Relaxed surfaces of ReTaO6 (P4/n)

Miller indices refer to the conventional cell with roughly a = 5.3 Å, c = 7.8 Å. A slab's termination, or an adsorbate's site, needn't be the most stable one. Unless it was free, the lattice is the bulk crystal's, which may come from another functional.

A (001) slab (24 O, 4 Re and 4 Ta atoms), relaxed in r2SCAN+rVV10:
32
Lattice="5.2208 0 0 0 5.2208 0 0 0 30.688" pbc="T T F"
O 3.916 3.916 7.317
Re 3.916 3.916 8.999
O 2.837 0.187 9.256
O 4.994 2.424 9.256
O 2.424 2.837 9.256
O 0.187 4.994 9.256
Ta 1.305 1.305 9.747
O 3.916 3.916 11.227
O 1.305 1.305 11.507
Ta 3.916 3.916 13.007
O 5.005 0.299 13.385
O 2.827 2.311 13.385
O 0.299 2.827 13.385
O 2.311 5.005 13.385
Re 1.305 1.305 13.642
O 3.916 3.916 15.322
O 1.305 1.305 15.366
Re 3.916 3.916 17.046
O 2.909 0.216 17.303
O 4.922 2.394 17.303
O 2.394 2.909 17.303
O 0.216 4.922 17.303
Ta 1.305 1.305 17.681
O 3.916 3.916 19.181
O 1.305 1.305 19.461
Ta 3.916 3.916 20.941
O 5.034 0.227 21.432
O 2.797 2.384 21.432
O 0.227 2.797 21.432
O 2.384 5.034 21.432
Re 1.305 1.305 21.689
O 1.305 1.305 23.371

A (001) slab (24 O, 4 Re and 4 Ta atoms), relaxed in r2SCAN+rVV10:
32
Lattice="5.2208 0 0 0 5.2208 0 0 0 30.8878" pbc="T T F"
O 3.916 3.916 7.238
Ta 3.916 3.916 8.945
O 5.076 0.286 9.341
O 2.756 2.324 9.341
O 0.286 2.756 9.341
O 2.324 5.076 9.341
Re 1.305 1.305 9.762
O 3.916 3.916 11.442
O 1.305 1.305 11.47
Re 3.916 3.916 13.162
O 2.904 0.216 13.417
O 4.927 2.394 13.417
O 2.394 2.904 13.417
O 0.216 4.927 13.417
Ta 1.305 1.305 13.796
O 3.916 3.916 15.317
O 1.305 1.305 15.57
Ta 3.916 3.916 17.092
O 5.005 0.294 17.471
O 2.826 2.317 17.471
O 0.294 2.826 17.471
O 2.317 5.005 17.471
Re 1.305 1.305 17.726
O 1.305 1.305 19.446
O 3.916 3.916 19.418
Re 3.916 3.916 21.126
O 2.896 0.145 21.547
O 4.935 2.465 21.547
O 2.465 2.896 21.547
O 0.145 4.935 21.547
Ta 1.305 1.305 21.943
O 1.305 1.305 23.65

A (001) slab (36 O, 6 Re and 6 Ta atoms), relaxed in r2SCAN+rVV10 with the first 18 atoms held:
48
Lattice="5.2208 0 0 0 5.2208 0 0 0 38.5677" pbc="T T F"
O 3.916 3.916 15.33
O 1.305 1.305 15.358
Re 3.916 3.916 17.064
O 2.927 0.233 17.287
O 4.904 2.377 17.287
O 2.377 2.927 17.287
O 0.233 4.904 17.287
Ta 1.305 1.305 17.61
O 3.916 3.916 19.17
O 1.305 1.305 19.398
Ta 3.916 3.916 20.958
O 4.988 0.317 21.281
O 2.844 2.293 21.281
O 0.317 2.844 21.281
O 2.293 4.988 21.281
Re 1.305 1.305 21.503
O 1.305 1.305 23.238
O 3.916 3.916 23.209
O 3.916 3.916 7.328
Re 3.916 3.916 9.009
O 2.838 0.188 9.262
O 4.993 2.422 9.262
O 2.422 2.838 9.262
O 0.188 4.993 9.262
Ta 1.305 1.305 9.75
O 3.916 3.916 11.238
O 1.305 1.305 11.51
Ta 3.916 3.916 13.022
O 5.001 0.305 13.384
O 2.831 2.305 13.384
O 0.305 2.831 13.384
O 2.305 5.001 13.384
Re 1.305 1.305 13.632
Re 3.916 3.916 24.936
O 2.916 0.22 25.184
O 4.915 2.39 25.184
O 2.39 2.916 25.184
O 0.22 4.915 25.184
Ta 1.305 1.305 25.546
O 3.916 3.916 27.058
O 1.305 1.305 27.33
Ta 3.916 3.916 28.818
O 5.033 0.228 29.305
O 2.798 2.383 29.305
O 0.228 2.798 29.305
O 2.383 5.033 29.305
Re 1.305 1.305 29.558
O 1.305 1.305 31.24
